Relaxed structures from a DFT study of these cases:
- W on Ga's site with added H near the interface of amorphous SiO2 on amorphous InGaZnO4 (model 2)
- W on Ga's site near the interface of amorphous SiO2 on amorphous InGaZnO4 (model 2)

They can include metastable forms and reference structures, such as a clean host or a free molecule. Learned potentials proposed many of the starting structures, and made any amorphous part.

A periodic cell (Ga19HIn20O150Si35WZn20, net moment 2 μB), relaxed in r2SCAN:
246
Lattice="11 0 0 0 11 0 0 0 26.7144" pbc="T T T"
In 0.005 9.04 -0.001
O 3.468 9.124 -0.001
In 8.426 5.881 0.096
Zn 9.018 1.171 0.209
O 6.988 1.495 0.156
O 7.234 4.018 0.536
Zn 10.706 3.536 0.62
O 6.653 6.97 0.673
O 6.779 9.536 0.867
O 9.746 10.539 0.937
Zn 5.88 0.227 0.974
Ga 2.538 10.538 1.061
Zn 2.677 7.607 1.18
O 9.726 7.768 1.187
Zn 2.342 2.583 1.723
O 3.949 6.291 1.66
O 4.213 0.046 1.776
O 9.518 2.404 1.77
O 1.456 9.181 1.776
O 0.996 4.083 2.022
O 1.607 0.868 2.115
O 9.068 5.358 2.086
In 8.504 9.222 2.181
Zn 10.71 6.57 2.331
Zn 10.565 0.744 2.41
In 7.893 3.491 2.555
In 5.721 6.701 2.557
O 3.569 3.37 2.9
O 1.485 6.856 2.929
In 2.853 5.278 3.171
O 6.603 2.033 3.313
O 7.476 7.693 3.407
Ga 4.555 10.318 3.475
O 8.999 10.807 3.486
O 6.749 5.117 3.646
Ga 1.642 8.609 3.619
O 3.54 8.803 3.687
O 6.365 10.248 3.742
In 0.069 3.637 3.836
Ga 8.479 6.024 3.832
Zn 4.823 2.449 4.013
Zn 1.911 0.814 4.181
Ga 7.456 0.683 4.25
O 0.181 1.653 4.259
O 9.123 4.082 4.388
O 4.453 6.32 4.387
O 10.065 6.773 4.385
O 3.833 0.692 4.48
O 0.909 10.033 4.6
O 1.565 4.669 5.075
Zn 6.875 8.728 5.079
Zn 10.1 0.144 5.169
Ga 5.719 5.21 5.337
Ga 3.744 7.767 5.443
O 4.558 3.711 5.55
O 1.826 7.82 5.533
O 8.556 1.338 5.609
O 5.03 9.084 5.951
In 0.266 6.372 6.059
O 6.704 6.795 6.108
O 8.282 9.618 6.087
Ga 2.794 3.69 6.161
O 6.066 1.091 6.427
O 2.453 1.86 6.424
In 8.94 3.255 6.376
O 6.979 4.281 6.475
Ga 1.108 9.509 6.452
In 4.218 0.206 6.551
O 0.022 0.017 6.949
O 4.044 6.69 7.005
O 9.517 5.33 7.068
Zn 7.753 0.402 7.241
O 10.829 3.01 7.322
Ga 7.739 5.855 7.348
O 2.691 9.947 7.264
Ga 0.909 1.54 7.44
Zn 6.102 2.789 7.399
O 10.855 8.33 7.369
Zn 5.6 7.823 7.457
Ga 9.062 8.874 7.531
O 2.898 4.21 7.914
O 1.011 6.061 8.109
O 8.018 2.313 8.179
Ga 2.975 6.057 8.361
O 8.239 7.46 8.412
Zn 10.847 4.553 8.476
O 4.326 0.636 8.724
O 8.432 10.197 8.748
Zn 3.368 2.585 8.893
O 5.527 8.782 9.049
O 7.266 5.246 9.099
In 3.572 9.586 9.144
O 1.653 1.702 9.161
O 5.296 3.111 9.202
Ga 0.635 7.79 9.158
O 2.518 7.713 9.323
Ga 8.631 2.727 9.848
O 4.195 5.858 9.864
Ga 8.738 6.209 9.892
O 0.566 9.571 9.901
Ga 5.69 4.766 9.976
Zn 9.943 10.576 9.952
O 9.623 4.373 10.174
In 7.223 9.018 10.185
In 5.55 1.207 10.305
O 9.949 1.507 10.31
O 10.354 7.083 10.298
Ga 0.712 1.804 10.681
H 3.225 3.823 10.708
O 7.37 2.131 11.118
O 3.481 10.161 11.104
O 7.876 7.22 11.232
Ga 3.559 6.789 11.34
O 6.233 10.52 11.417
O 8.899 9.785 11.515
O 3.955 1.848 11.627
O 6.154 4.847 11.719
In 1.567 9.704 11.744
O 1.103 3.268 11.828
Zn 10.561 4.584 11.985
O 2.17 7.724 12.047
O 0.891 0.656 12.102
O 5.004 7.627 12.23
W 3.116 3.241 12.308
In 9.684 7.963 12.33
In 7.888 0.46 12.41
O 2.844 5.29 12.536
In 4.588 9.64 12.765
Zn 6.539 3.405 12.938
In 6.768 6.492 12.876
O 10.535 6.176 12.993
Zn 1.296 6.679 13.388
O 4.562 3.616 13.546
O 0.275 8.967 13.512
O 6.531 1.612 13.654
In 0.408 1.867 13.689
O 10.077 3.435 13.679
O 9.387 0.68 13.843
O 7.856 4.804 13.783
O 2.623 10.083 13.784
O 8.148 7.795 13.946
O 2.25 2.808 14.402
In 3.885 5.382 14.363
O 5.663 10.306 14.364
Si 1.279 9.718 14.563
Si 8.994 4.115 14.701
O 5.591 6.47 14.68
Si 5.814 0.811 14.893
O 0.432 0.055 15.114
O 2.332 6.529 15.166
Si 9.76 10.988 15.252
O 4.397 1.472 15.379
O 8.134 3.027 15.549
Si 8.258 8.2 15.509
O 9.102 9.575 15.551
Si 3.259 2.549 15.683
O 9.844 4.903 15.865
O 1.522 8.892 15.929
Si 5.481 7.368 16.036
O 4.138 8.268 15.975
O 6.791 0.899 16.208
O 3.954 4.035 16.159
Si 2.612 7.75 16.226
O 6.775 8.287 16.193
O 9.424 0.954 16.485
O 9.029 7.213 16.509
Si 8.063 1.817 16.599
O 2.352 2.112 16.938
Si 9.427 5.801 17.152
O 5.223 6.204 17.157
Si 4.719 4.703 17.488
O 2.508 7.359 17.773
O 5.951 3.785 17.915
O 8.214 5.083 17.96
O 8.065 2.394 18.105
O 0.505 0.76 18.244
O 10.587 6.1 18.237
Si 1.783 1.771 18.406
Si 7.44 3.803 18.576
O 3.647 4.733 18.667
O 1.307 3.123 19.161
O 2.923 0.999 19.28
Si 2.561 7.83 19.321
O 9.885 9.7 19.262
Si 10.798 0.04 19.516
O 3.036 9.357 19.509
Si 10.856 6.485 19.797
O 1.103 7.504 19.913
O 3.606 6.92 20.13
O 7.421 3.849 20.183
Si 3.785 5.326 20.179
O 9.866 1.104 20.317
Si 2.631 10.734 20.271
O 9.664 7.361 20.479
O 1.04 10.663 20.502
Si 1.234 3.864 20.606
O 0.135 5.066 20.552
Si 9.298 8.938 20.617
O 5.253 5.129 20.736
O 7.703 9.021 20.945
O 2.65 4.55 21.009
Si 6.502 4.388 21.408
O 0.97 2.708 21.702
O 3.341 10.954 21.691
O 7.75 0.515 21.835
Si 9.371 0.561 21.77
O 9.857 9.961 21.808
O 5.894 3.152 22.249
O 5.61 9.878 22.209
Si 7.203 10.001 22.169
O 7.288 5.448 22.301
O 10.002 1.488 22.925
Si 4.384 10.675 22.89
Si 0.439 2.22 23.142
O 8.773 7.42 23.334
O 9.599 5.008 23.387
O 4.973 1.041 23.524
Si 8.24 5.892 23.531
Si 5.346 2.603 23.649
O 7.809 9.748 23.656
O 1.359 1.197 24.011
O 0.464 3.484 24.129
O 3.714 9.817 24.08
O 3.968 3.332 24.166
O 0.938 5.999 24.252
Si 8.839 8.69 24.343
Si 10.771 4.888 24.469
O 6.497 2.888 24.761
O 3.24 7.311 24.76
O 10.287 9.179 24.782
O 7.563 5.679 24.949
Si 3.949 8.7 25.234
Si 2.062 6.366 25.358
O 5.555 8.477 25.363
Si 1.182 1.286 25.637
Si 3.465 3.515 25.694
O 8.118 8.246 25.75
O 2.749 4.948 25.881
O 10.233 4.904 26.019
O 10.768 1.872 26.161
O 2.377 2.358 26.222
O 1.486 10.824 26.245
Si 6.381 2.961 26.382
Si 6.685 8.324 26.489
O 1.316 7.166 26.55
O 4.762 3.19 26.653

A periodic cell (Ga19HIn20O150Si35WZn20, charge +3, net moment 1 μB), relaxed in r2SCAN:
246
Lattice="11 0 0 0 11 0 0 0 26.7144" pbc="T T T"
O 3.458 9.1 0.028
In 10.953 9.052 0.013
In 8.395 5.891 0.096
Zn 9.019 1.197 0.208
O 6.989 1.542 0.206
Zn 10.747 3.561 0.536
O 7.204 4.043 0.592
O 6.622 6.96 0.708
Zn 5.844 0.215 0.853
O 6.717 9.522 0.882
Ga 2.512 10.515 1.04
O 9.697 10.569 0.99
Zn 2.67 7.578 1.141
O 9.679 7.831 1.251
O 4.201 0.056 1.73
Zn 2.395 2.521 1.665
O 3.912 6.247 1.684
O 9.618 2.461 1.838
O 1.458 9.153 1.786
O 1.081 4.073 1.929
O 1.594 0.84 2.136
O 9.087 5.372 2.089
In 8.419 9.26 2.212
Zn 10.685 6.609 2.308
Zn 10.552 0.696 2.421
In 7.901 3.453 2.547
In 5.693 6.637 2.564
O 1.434 6.809 2.963
O 3.446 3.261 3.067
In 2.784 5.216 3.122
O 6.645 2.028 3.413
O 7.431 7.642 3.425
Ga 4.563 10.228 3.364
In 0.046 3.512 3.616
O 6.771 5.063 3.644
Ga 1.667 8.559 3.592
O 8.923 10.801 3.565
O 3.572 8.705 3.704
O 6.35 10.179 3.747
Ga 8.489 6.019 3.807
Zn 4.828 2.337 3.963
Zn 1.911 0.758 4.17
O 0.173 1.605 4.318
O 9.195 4.068 4.34
O 3.843 0.57 4.434
Ga 7.359 0.647 4.43
O 4.425 6.166 4.43
O 10.004 6.796 4.481
O 0.951 9.947 4.605
O 1.507 4.568 5.038
Zn 10.097 0.029 5.133
Zn 6.883 8.661 5.06
Ga 5.776 5.085 5.305
Ga 3.738 7.623 5.454
O 4.654 3.557 5.635
O 1.827 7.705 5.565
O 8.621 1.271 5.745
Ga 2.785 3.564 6.015
In 0.267 6.263 6.042
O 5.064 8.901 5.974
O 6.688 6.606 6.149
O 6.156 0.88 6.186
In 9.114 3.2 6.245
O 8.257 9.487 6.153
O 2.435 1.746 6.348
O 7.14 4.096 6.44
Ga 1.103 9.372 6.442
In 4.303 10.934 6.403
O 10.979 10.843 6.899
Zn 6.035 2.644 7.09
O 9.618 5.171 7.13
O 4.023 6.607 7.096
Zn 7.817 0.247 7.27
Ga 0.886 1.351 7.345
Ga 7.805 5.686 7.324
O 2.708 9.796 7.253
O 10.746 2.784 7.497
Zn 5.641 7.676 7.475
O 10.871 8.249 7.48
Ga 9.052 8.724 7.585
O 2.804 4.033 7.791
O 1.066 6.068 8.147
Ga 2.915 5.848 8.289
O 8.266 7.247 8.379
O 4.51 0.506 8.501
O 7.617 1.896 8.525
Zn 0.073 4.394 8.539
Zn 3.329 2.253 8.576
O 8.315 9.969 8.816
O 1.751 1.159 9.006
O 5.179 3.049 8.966
O 7.155 5.157 9.089
O 5.389 8.543 9.108
In 3.566 9.639 9.139
Ga 0.622 7.713 9.25
O 2.574 7.656 9.637
In 5.971 1.249 9.823
Ga 5.6 4.613 9.808
Ga 8.658 2.643 9.901
Ga 8.706 6.093 9.891
O 3.847 5.439 9.992
Zn 9.745 10.494 10.035
O 9.983 1.405 10.087
O 1.167 3.661 10.055
O 0.364 9.422 10.143
Ga 0.726 1.849 10.342
O 9.439 4.324 10.317
O 10.351 6.912 10.325
In 7.002 8.894 10.324
O 3.393 10.351 11.046
O 3.601 2.678 11.195
W 2.668 4.119 11.21
O 7.838 7.071 11.236
Ga 3.625 7.176 11.233
O 6.086 10.67 11.185
O 7.425 2.2 11.252
O 8.648 9.733 11.571
O 5.919 4.774 11.711
In 1.502 10.032 11.758
O 5.258 7.903 11.921
O 0.978 1.114 12.004
Zn 10.471 4.76 12.05
H 5.003 4.896 12.075
In 9.624 8.009 12.244
O 3.509 5.451 12.424
O 1.302 4.069 12.502
O 2.583 8.09 12.454
In 7.49 0.34 12.57
Zn 7.038 3.402 12.77
In 4.38 9.731 12.772
O 10.628 6.399 13.021
In 6.715 6.585 12.956
Zn 1.217 7.227 13.521
O 0.329 9.174 13.45
O 6.205 1.955 13.646
O 7.955 4.893 13.64
In 0.762 2.287 13.673
O 10.068 3.472 13.744
O 9.046 0.728 13.771
O 2.56 10.534 13.775
O 8.173 7.812 13.906
O 5.777 10.54 14.091
In 3.345 5.194 14.473
O 5.266 6.349 14.514
Si 1.245 10.025 14.542
O 2.453 3.161 14.644
Si 9.011 4.223 14.732
O 0.296 0.323 14.937
Si 5.742 0.996 14.862
Si 9.616 0.14 15.133
O 2.105 6.65 15.254
O 4.294 1.417 15.47
Si 8.216 8.289 15.464
O 9.073 9.664 15.488
O 8.05 3.219 15.564
O 9.807 5.095 15.85
Si 5.352 7.354 15.831
O 4.054 8.328 15.761
Si 3.315 2.594 15.908
O 6.634 8.307 15.877
O 1.521 9.135 15.854
O 6.757 1.042 16.13
O 4.14 4.048 16.188
Si 2.539 7.931 16.216
O 9.365 1.091 16.397
Si 8.022 1.958 16.581
O 8.876 7.335 16.566
O 2.348 2.186 17.083
O 5.217 6.316 17.068
Si 9.405 5.948 17.192
Si 4.79 4.831 17.529
O 2.525 7.627 17.769
O 6.001 3.938 18.009
O 8.285 5.147 18.037
O 8.048 2.47 18.103
O 10.599 6.287 18.219
O 0.454 0.847 18.307
Si 1.717 1.856 18.536
O 3.634 4.866 18.622
Si 7.492 3.883 18.656
O 1.23 3.238 19.203
O 9.83 9.787 19.297
O 2.861 1.121 19.42
Si 2.574 7.968 19.363
Si 10.739 0.119 19.577
O 3.037 9.484 19.615
Si 10.849 6.612 19.808
O 1.119 7.6 19.929
O 3.634 7.016 20.098
Si 3.77 5.418 20.165
O 7.457 3.892 20.256
O 9.801 1.181 20.371
Si 2.576 10.834 20.387
O 9.649 7.458 20.5
Si 1.184 3.988 20.643
O 0.089 5.187 20.556
O 0.979 10.74 20.566
O 5.234 5.141 20.698
Si 9.247 9.021 20.652
O 2.616 4.67 20.99
O 7.653 9.084 20.98
Si 6.472 4.434 21.433
O 0.93 2.837 21.747
O 3.265 0.054 21.812
Si 9.314 0.63 21.825
O 7.696 0.572 21.917
O 9.801 10.031 21.854
O 5.55 9.934 22.236
Si 7.146 10.049 22.21
O 5.865 3.199 22.279
O 7.213 5.522 22.332
O 9.97 1.554 22.969
Si 4.35 10.731 22.956
Si 0.407 2.282 23.165
O 9.536 5.01 23.397
O 8.765 7.439 23.378
Si 8.192 5.923 23.549
O 4.97 1.077 23.608
Si 5.331 2.643 23.678
O 7.735 9.754 23.701
O 1.34 1.242 24.013
O 3.695 9.858 24.147
O 3.949 3.373 24.191
O 0.43 3.515 24.197
O 0.882 6.038 24.245
Si 8.793 8.718 24.369
Si 10.719 4.925 24.465
O 6.474 2.937 24.802
O 3.19 7.323 24.771
O 10.225 9.25 24.822
O 7.515 5.697 24.97
Si 3.924 8.696 25.244
Si 2.006 6.38 25.354
O 5.524 8.442 25.376
Si 1.164 1.286 25.63
Si 3.434 3.543 25.708
O 8.097 8.242 25.791
O 2.686 4.961 25.899
O 10.197 4.953 26.029
O 10.753 1.869 26.182
O 2.366 2.354 26.246
O 1.452 10.823 26.248
Si 6.349 3 26.413
Si 6.649 8.302 26.501
O 1.264 7.169 26.565
O 4.725 3.222 26.698

A periodic cell (Ga19HIn20O150Si35WZn20, charge +2), relaxed in r2SCAN:
246
Lattice="11 0 0 0 11 0 0 0 26.7144" pbc="T T T"
O 3.465 9.12 0.011
In 8.399 5.853 0.065
Zn 9.013 1.208 0.206
O 6.987 1.51 0.184
Zn 10.726 3.559 0.589
O 7.223 4.019 0.564
O 6.649 6.944 0.69
Zn 5.853 0.193 0.867
O 6.751 9.509 0.876
Ga 2.527 10.538 1.032
O 9.719 10.574 0.951
Zn 2.667 7.608 1.148
O 9.72 7.829 1.232
O 4.207 0.072 1.735
Zn 2.366 2.59 1.674
O 3.938 6.303 1.663
O 9.563 2.45 1.809
O 1.458 9.186 1.773
O 1.027 4.113 1.991
O 1.598 0.882 2.091
O 9.075 5.384 2.081
In 8.479 9.263 2.195
Zn 10.712 6.604 2.305
Zn 10.556 0.749 2.394
In 7.905 3.505 2.568
In 5.717 6.702 2.555
O 3.508 3.357 2.965
O 1.469 6.862 2.958
In 2.834 5.286 3.143
O 6.619 2.085 3.385
O 7.457 7.715 3.425
Ga 4.562 10.341 3.416
O 8.97 10.84 3.515
Ga 1.645 8.624 3.594
O 6.766 5.137 3.657
O 3.545 8.831 3.704
In 0.059 3.627 3.754
Ga 8.487 6.059 3.81
O 6.351 10.269 3.775
Zn 4.832 2.484 4.014
Zn 1.923 0.808 4.099
Ga 7.422 0.714 4.333
O 0.229 1.68 4.294
O 3.829 0.708 4.442
O 9.16 4.105 4.397
O 4.457 6.323 4.381
O 10.047 6.82 4.403
O 0.907 10.042 4.574
Zn 10.122 0.17 5.135
O 1.538 4.676 5.082
Zn 6.876 8.742 5.087
Ga 5.741 5.228 5.337
Ga 3.746 7.776 5.418
O 1.822 7.842 5.546
O 8.606 1.349 5.645
O 4.581 3.731 5.595
In 0.274 6.386 6.029
O 5.031 9.081 5.986
Ga 2.792 3.722 6.14
O 6.692 6.789 6.149
O 8.247 9.623 6.151
O 6.129 1.08 6.337
In 9 3.257 6.375
Ga 1.093 9.519 6.418
In 4.282 0.18 6.455
O 2.537 1.894 6.511
O 7.037 4.277 6.454
O 0.017 0.018 6.928
O 4.027 6.691 6.975
O 9.584 5.327 7.076
O 2.676 10.024 7.217
Zn 7.808 0.394 7.27
Zn 6.143 2.779 7.337
Ga 7.782 5.835 7.338
Ga 0.932 1.514 7.42
O 10.855 2.988 7.387
O 10.852 8.356 7.391
Zn 5.578 7.814 7.477
Ga 9.034 8.858 7.58
O 2.84 4.202 7.926
O 1.075 6.133 8.117
O 8.027 2.284 8.194
Ga 3.005 6.034 8.329
O 8.252 7.402 8.406
Zn 10.949 4.572 8.464
O 4.452 0.676 8.639
Zn 3.389 2.482 8.677
O 8.363 10.127 8.832
O 1.709 1.57 9.143
O 5.29 3.155 9.139
O 7.364 5.165 9.101
Ga 0.662 7.812 9.136
O 5.396 8.701 9.117
In 3.54 9.782 9.075
O 2.61 7.796 9.371
Ga 8.701 2.729 9.833
O 4.29 5.91 9.777
Ga 5.752 4.779 9.937
Ga 8.819 6.187 9.862
O 0.565 9.553 9.96
Zn 9.875 10.494 10.022
O 9.729 4.35 10.165
In 5.564 1.352 10.296
O 9.961 1.449 10.313
O 10.42 7.073 10.276
In 7.069 8.956 10.327
Ga 0.749 1.645 10.644
Ga 3.867 7.348 10.871
H 3.371 4.229 10.953
O 7.42 2.223 11.139
O 3.477 10.21 11.073
O 7.961 7.151 11.211
O 6.207 10.674 11.358
O 3.841 2.017 11.452
O 8.822 9.744 11.589
O 6.115 4.86 11.709
O 1.175 3.155 11.761
O 5.394 7.954 11.836
In 1.619 9.627 11.775
Zn 10.624 4.575 11.993
O 0.862 0.569 12.112
O 2.628 7.752 12.167
W 3.032 3.347 12.346
In 9.693 7.931 12.334
In 7.863 0.482 12.415
In 6.783 6.491 12.831
In 4.593 9.719 12.759
Zn 6.648 3.412 12.861
O 2.453 5.073 12.94
O 10.644 6.199 12.928
Zn 1.405 6.758 13.338
O 4.498 3.66 13.412
O 0.417 8.862 13.497
O 6.499 1.655 13.63
O 10.114 3.441 13.641
In 0.339 1.78 13.69
O 7.87 4.79 13.772
O 2.662 10.134 13.803
O 9.351 0.678 13.853
O 8.185 7.702 13.929
O 5.767 10.307 14.304
O 2.218 2.581 14.379
O 5.369 6.665 14.42
In 3.777 5.347 14.514
Si 1.331 9.715 14.583
Si 9.027 4.105 14.689
Si 5.84 0.811 14.875
O 0.395 0.01 15.068
O 4.391 1.395 15.337
O 2.311 6.604 15.255
Si 9.73 10.947 15.252
O 8.198 2.98 15.508
Si 8.272 8.132 15.488
O 9.078 9.527 15.48
Si 3.191 2.382 15.69
O 9.855 4.903 15.851
Si 5.421 7.376 15.907
O 1.551 8.97 15.987
O 3.893 3.885 16.127
O 6.77 8.186 16.115
O 4.14 8.334 16.06
O 6.801 0.907 16.186
Si 2.612 7.806 16.317
O 9.418 0.894 16.497
O 9.061 7.205 16.518
Si 8.086 1.804 16.596
O 2.307 1.962 16.945
O 5.161 6.057 16.851
Si 9.437 5.783 17.161
Si 4.69 4.618 17.428
O 2.501 7.405 17.849
O 5.942 3.757 17.893
O 8.19 5.072 17.92
O 8.077 2.396 18.086
O 0.462 0.672 18.273
O 10.577 6.07 18.263
Si 1.731 1.687 18.433
Si 7.434 3.794 18.567
O 3.631 4.761 18.6
O 1.261 3.071 19.129
O 2.88 0.957 19.321
O 9.853 9.632 19.304
Si 2.542 7.816 19.416
O 3.033 9.329 19.642
Si 10.758 10.973 19.56
Si 10.834 6.448 19.833
O 1.076 7.471 19.974
Si 3.771 5.278 20.149
O 7.432 3.835 20.17
O 3.586 6.869 20.176
O 9.82 1.048 20.335
Si 2.594 10.72 20.35
O 9.628 7.303 20.515
Si 1.21 3.808 20.583
O 0.123 5.018 20.56
O 1 10.629 20.557
O 5.245 5.052 20.672
Si 9.256 8.881 20.661
O 2.648 4.464 20.952
O 7.66 8.973 20.981
Si 6.499 4.367 21.391
O 0.946 2.659 21.685
O 3.294 0.003 21.762
Si 9.334 0.52 21.796
O 9.811 9.916 21.847
O 7.714 0.48 21.864
O 5.56 9.871 22.215
Si 7.155 9.97 22.189
O 5.912 3.139 22.259
O 7.255 5.459 22.275
O 9.977 1.456 22.939
Si 4.364 10.688 22.924
Si 0.411 2.197 23.131
O 8.765 7.406 23.347
O 9.56 4.989 23.372
Si 8.207 5.883 23.513
O 4.984 1.037 23.568
Si 5.354 2.601 23.658
O 7.743 9.711 23.687
O 1.343 1.193 24.014
O 0.436 3.473 24.109
O 3.704 9.828 24.118
O 3.973 3.338 24.168
O 0.908 5.993 24.247
Si 8.809 8.678 24.349
Si 10.742 4.878 24.442
O 6.494 2.894 24.783
O 3.207 7.309 24.773
O 10.246 9.202 24.792
O 7.52 5.661 24.93
Si 3.936 8.688 25.239
Si 2.026 6.36 25.356
O 5.538 8.441 25.378
Si 1.168 1.286 25.631
Si 3.457 3.521 25.687
O 8.114 8.206 25.77
O 2.719 4.942 25.885
O 10.207 4.902 26.001
O 10.763 1.884 26.176
O 2.373 2.353 26.226
O 1.457 10.82 26.242
Si 6.365 2.971 26.397
Si 6.674 8.292 26.494
O 1.281 7.155 26.559
O 4.745 3.201 26.671
In 10.973 9.058 26.707

A periodic cell (Ga19HIn20O150Si35WZn20, charge +1, net moment 1 μB), relaxed in r2SCAN:
246
Lattice="11 0 0 0 11 0 0 0 26.7144" pbc="T T T"
In 10.967 9.092 0.032
O 3.453 9.162 0.006
In 8.386 5.86 0.073
Zn 9.018 1.233 0.225
O 6.987 1.525 0.172
Zn 10.723 3.585 0.606
O 7.216 4.032 0.56
O 6.638 6.961 0.692
Zn 5.868 0.218 0.892
O 6.763 9.53 0.889
O 9.723 10.61 0.99
Ga 2.521 10.584 1.055
Zn 2.662 7.653 1.161
O 9.708 7.873 1.266
O 4.215 0.089 1.734
Zn 2.357 2.614 1.722
O 3.923 6.34 1.668
O 9.546 2.48 1.798
O 1.463 9.219 1.788
O 1.018 4.141 2.011
O 1.613 0.908 2.131
O 9.059 5.404 2.085
In 8.466 9.3 2.246
Zn 10.688 6.642 2.34
Zn 10.547 0.785 2.437
In 7.887 3.509 2.578
In 5.705 6.717 2.563
O 3.529 3.411 2.962
O 1.453 6.904 2.976
In 2.814 5.324 3.155
O 6.602 2.081 3.368
O 7.439 7.721 3.443
Ga 4.552 10.362 3.416
Ga 1.636 8.668 3.618
O 8.927 10.869 3.559
O 6.737 5.143 3.659
O 3.537 8.857 3.729
In 0.036 3.675 3.778
Ga 8.46 6.061 3.823
O 6.333 10.262 3.791
Zn 4.827 2.505 4.021
Zn 1.909 0.889 4.21
O 0.167 1.708 4.245
O 3.839 0.73 4.433
Ga 7.356 0.738 4.415
O 9.126 4.127 4.405
O 4.441 6.346 4.381
O 10.026 6.83 4.402
O 0.886 10.083 4.59
O 1.523 4.704 5.08
Zn 6.842 8.747 5.113
Zn 10.104 0.209 5.159
Ga 5.707 5.248 5.35
Ga 3.733 7.799 5.434
O 4.56 3.736 5.622
O 1.81 7.879 5.565
O 8.609 1.376 5.674
In 0.251 6.417 6.032
Ga 2.763 3.706 6.146
O 5.013 9.085 6.059
O 6.138 1.122 6.204
O 6.669 6.808 6.155
O 8.19 9.655 6.182
O 2.412 1.887 6.314
In 8.973 3.273 6.404
Ga 1.059 9.562 6.433
In 4.284 0.223 6.457
O 7.001 4.291 6.452
O 0.005 0.065 6.957
O 4.018 6.668 6.952
O 9.548 5.334 7.066
O 2.642 10.104 7.205
Zn 7.771 0.423 7.297
Zn 6.052 2.796 7.304
Ga 7.75 5.843 7.343
Ga 0.966 1.548 7.445
O 10.832 2.993 7.428
O 10.802 8.383 7.362
Zn 5.545 7.789 7.527
Ga 8.984 8.871 7.598
O 2.76 4.256 7.899
O 1.02 6.154 8.085
O 7.943 2.294 8.193
Ga 2.96 6.087 8.314
O 8.215 7.405 8.414
Zn 10.91 4.594 8.474
O 4.734 0.44 8.561
O 8.298 10.116 8.861
In 3.538 9.782 9.032
O 5.219 3.144 9.134
O 7.328 5.17 9.092
Ga 0.635 7.83 9.103
O 1.802 1.635 9.153
Zn 3.221 2.982 9.247
O 2.58 7.81 9.277
O 5.29 8.467 9.283
Ga 8.678 2.717 9.822
O 4.24 5.862 9.766
Ga 5.732 4.769 9.946
Ga 8.805 6.168 9.869
O 0.56 9.565 9.91
Zn 9.85 10.469 10.03
O 9.688 4.35 10.147
In 5.592 1.301 10.237
O 9.963 1.428 10.192
O 10.404 7.085 10.243
In 7.055 8.923 10.384
Ga 0.726 1.626 10.613
H 3.101 3.96 10.747
Ga 4.014 7.423 10.758
O 3.505 10.177 11.029
O 7.411 2.181 11.111
O 7.984 7.124 11.232
O 6.213 10.647 11.377
O 3.954 1.898 11.518
O 8.827 9.728 11.602
O 6.122 4.86 11.701
In 1.645 9.593 11.717
O 1.033 3.085 11.776
O 5.465 7.954 11.902
O 0.826 0.499 12.05
Zn 10.652 4.535 11.998
O 2.702 7.739 12.053
W 3.036 3.212 12.342
In 9.72 7.917 12.339
In 7.861 0.481 12.42
O 2.488 4.99 12.833
In 4.609 9.726 12.753
Zn 6.509 3.411 12.935
O 10.697 6.186 12.881
In 6.817 6.464 12.857
Zn 1.496 6.695 13.176
O 0.449 8.848 13.437
O 4.561 3.596 13.505
In 0.371 1.795 13.605
O 6.542 1.623 13.671
O 10.098 3.431 13.675
O 9.379 0.68 13.827
O 7.84 4.769 13.799
O 2.686 10.123 13.758
O 8.239 7.674 13.95
O 2.283 2.569 14.341
O 5.763 10.285 14.328
In 3.833 5.312 14.396
O 5.417 6.646 14.443
Si 1.35 9.699 14.529
Si 9.006 4.091 14.704
Si 5.866 0.782 14.906
O 0.43 0.002 15.023
O 2.379 6.578 15.165
Si 9.77 10.956 15.222
O 4.431 1.376 15.404
Si 8.301 8.142 15.497
O 9.116 9.535 15.47
O 8.18 2.984 15.55
Si 3.251 2.413 15.669
O 9.832 4.919 15.852
Si 5.454 7.37 15.915
O 1.569 8.931 15.922
O 3.927 3.914 16.126
O 6.793 8.209 16.109
O 4.163 8.32 16.054
O 6.842 0.858 16.213
Si 2.636 7.769 16.245
O 9.461 0.902 16.474
Si 8.11 1.782 16.608
O 9.067 7.228 16.563
O 2.322 2.016 16.915
O 5.235 6.079 16.902
Si 9.435 5.788 17.169
Si 4.727 4.63 17.414
O 2.489 7.372 17.785
O 5.96 3.741 17.893
O 8.206 5.062 17.945
O 8.099 2.371 18.105
O 0.487 0.712 18.257
O 10.586 6.059 18.267
Si 1.762 1.724 18.401
Si 7.448 3.775 18.569
O 3.667 4.761 18.593
O 1.296 3.094 19.134
O 2.909 0.978 19.285
Si 2.554 7.823 19.337
O 9.875 9.665 19.296
Si 10.788 0.005 19.54
O 3.038 9.344 19.545
Si 10.86 6.463 19.823
O 1.099 7.491 19.933
Si 3.803 5.309 20.125
O 3.607 6.9 20.12
O 7.433 3.82 20.176
O 9.858 1.076 20.332
Si 2.623 10.723 20.291
O 9.665 7.331 20.515
O 1.033 10.643 20.526
Si 1.251 3.835 20.583
O 0.16 5.044 20.57
O 5.276 5.111 20.667
Si 9.293 8.909 20.655
O 2.686 4.501 20.947
O 7.699 8.997 20.985
Si 6.508 4.388 21.385
O 0.992 2.692 21.694
O 3.331 10.972 21.708
Si 9.372 0.545 21.79
O 9.85 9.943 21.843
O 7.752 0.502 21.866
O 5.6 9.89 22.222
Si 7.194 9.992 22.194
O 5.886 3.179 22.258
O 7.282 5.467 22.271
O 10.01 1.488 22.931
Si 4.379 10.695 22.899
Si 0.443 2.229 23.134
O 9.577 5.005 23.38
O 8.779 7.42 23.359
O 4.965 1.063 23.534
Si 8.222 5.895 23.516
Si 5.334 2.626 23.652
O 7.777 9.734 23.692
O 1.36 1.22 24.026
O 0.461 3.503 24.114
O 3.715 9.841 24.097
O 3.957 3.356 24.177
O 0.915 6.024 24.26
Si 8.824 8.689 24.366
Si 10.755 4.902 24.454
O 6.478 2.907 24.776
O 3.214 7.336 24.787
O 10.257 9.21 24.82
O 7.526 5.669 24.928
Si 3.938 8.721 25.244
Si 2.03 6.391 25.374
O 5.541 8.481 25.393
Si 1.165 1.318 25.643
Si 3.449 3.543 25.701
O 8.113 8.215 25.777
O 2.723 4.971 25.896
O 10.21 4.925 26.008
O 10.756 1.917 26.17
O 2.365 2.384 26.242
O 1.447 10.855 26.262
Si 6.361 2.983 26.392
Si 6.677 8.316 26.508
O 1.281 7.185 26.572
O 4.744 3.218 26.672
